Relaxed structures: I4/mmm In(101) on Pm-3m ScAl3(100)

5 cells of In(101) on 3 of ScAl3(100), with [1-3-1] along [011]; the film is strained by +4.2% and +0.5% in the plane and −3.8% along its normal. The learned potential PET-MAD placed the film on the substrate, for up to three pairs of terminations. DFT then relaxed up to 6 Å on each side of the interface, with the rest of the substrate held and the rest of the film rigid, and the same atoms of each slab alone.

The interface (Al27In25Sc9), relaxed in r2SCAN+rVV10:
61
Lattice="4.0794 4.0794 0 -8.1589 4.0794 0 0 0 36" pbc="T T F"
Al 0.001 2.037 6.558
Al -6.121 4.082 6.557
Al -2.042 4.082 6.557
Al 2.038 4.082 6.557
Al -4.079 6.117 6.558
Al 0.001 6.117 6.558
Al -2.041 2.041 8.599
Al 2.039 2.041 8.599
Al -2.041 6.12 8.599
Sc -4.081 4.078 8.658
Sc -0.002 4.078 8.658
Sc 4.077 4.078 8.658
Al -0.002 2.039 10.687
Al -6.119 4.08 10.688
Al -2.039 4.08 10.688
Al 2.04 4.08 10.688
Al -4.082 6.118 10.687
Al -0.002 6.118 10.687
Al -2.038 2.037 12.735
Al 2.039 2.038 12.733
Sc -4.08 4.079 12.732
Sc 0 4.078 12.733
Al -2.041 6.12 12.737
Sc -4.079 8.156 12.731
Al -4.077 2.043 14.792
Al -0.003 2.021 14.788
Al -6.119 4.087 14.8
Al -2.042 4.08 14.774
Al 2.045 4.066 14.791
Al -4.073 6.126 14.796
Al -2.045 2.039 16.695
Al -6.121 6.114 16.726
Al -2.02 6.121 16.706
Sc -0.01 4.068 16.825
Sc -4.057 4.085 16.872
Sc -4.082 8.149 16.912
In 0.373 1.976 19.22
In -1.98 4.133 19.216
In 1.667 4.766 19.232
In -5.747 3.326 19.312
In -4.477 6.162 19.26
In -1.696 2.294 21.86
In 1.655 3.073 21.9
In -7.428 3.99 21.949
In -0.834 5.623 21.873
In -4.052 4.733 21.979
In -1.106 0.808 24.629
In -3.554 3.256 24.629
In -0.29 4.072 24.629
In -6.001 5.703 24.629
In -2.738 6.519 24.629
In 0.276 2.155 27.165
In -5.436 3.786 27.165
In -2.172 4.602 27.165
In 1.091 5.418 27.165
In -4.62 7.05 27.165
In -1.603 2.708 29.806
In 1.661 3.524 29.806
In -7.314 4.34 29.806
In -4.051 5.156 29.806
In -0.787 5.972 29.806

The strained slab of I4/mmm In(101) alone (In25), relaxed in r2SCAN+rVV10:
25
Lattice="4.0794 4.0794 0 -8.1589 4.0794 0 0 0 24" pbc="T T F"
In 0.308 1.711 6.796
In -5.403 3.343 6.796
In -2.14 4.158 6.796
In 1.124 4.974 6.796
In -4.588 6.606 6.796
In -1.537 2.293 9.428
In 1.727 3.109 9.428
In -7.248 3.925 9.428
In -3.984 4.741 9.428
In -0.721 5.557 9.428
In -3.438 2.878 11.994
In -0.174 3.694 11.994
In 3.089 4.51 11.994
In -5.885 5.325 11.994
In -2.622 6.141 11.994
In 0.391 1.777 14.53
In -5.32 3.409 14.53
In -2.056 4.224 14.53
In 1.207 5.04 14.53
In -4.504 6.672 14.53
In -1.487 2.33 17.172
In 1.777 3.146 17.172
In -7.198 3.962 17.172
In -3.935 4.778 17.172
In -0.671 5.594 17.172

The interface (Al27In25Sc9), relaxed in r2SCAN+rVV10:
61
Lattice="4.0794 4.0794 0 -8.1589 4.0794 0 0 0 36" pbc="T T F"
Sc 0 0.003 6.583
Al -2.04 2.045 6.561
Al 2.039 2.045 6.561
Sc -4.08 4.083 6.583
Sc 0 4.083 6.583
Al -2.04 6.124 6.561
Al -4.079 2.043 8.59
Al 0 2.043 8.59
Al -6.117 4.086 8.59
Al -2.038 4.086 8.59
Al 2.042 4.086 8.59
Al -4.079 6.122 8.59
Sc 0 0.001 10.664
Al -2.039 2.042 10.657
Al 2.041 2.042 10.657
Sc -4.08 4.08 10.664
Sc 0 4.08 10.664
Al -2.039 6.121 10.657
Al -0.005 2.043 12.704
Al -6.123 4.077 12.694
Al -2.037 4.073 12.709
Al 2.032 4.077 12.708
Al -4.083 6.115 12.687
Al 0 6.11 12.702
Sc -4.088 4.067 14.695
Sc -0.007 4.074 14.748
Sc -4.085 8.148 14.697
Al -2.043 2.031 14.826
Al -6.125 6.112 14.766
Al -2.046 6.109 14.76
Al -4.083 6.1 16.742
Al 0.021 1.992 16.808
Al -4.118 2.071 16.82
Al 2.075 4.036 16.818
Al -6.13 4.072 16.755
Al -2.085 4.089 16.814
In 0.042 4.075 19.035
In -5.794 5.803 19.082
In -2.305 6.406 19.078
In -0.762 0.79 19.35
In -3.222 3.272 19.36
In 0.947 2.517 21.832
In -1.458 4.948 21.846
In -3.876 7.369 21.847
In -2.346 1.671 21.912
In -4.809 4.195 21.863
In -4.412 2.469 24.566
In -1.148 3.285 24.566
In 2.115 4.101 24.566
In -6.859 4.916 24.566
In -3.596 5.732 24.566
In -0.583 1.368 27.102
In -3.03 3.815 27.102
In 0.233 4.631 27.102
In -5.478 6.263 27.102
In -2.214 7.079 27.102
In -2.461 1.921 29.743
In 0.802 2.737 29.743
In -4.909 4.369 29.743
In -1.645 5.185 29.743
In -4.093 7.633 29.743
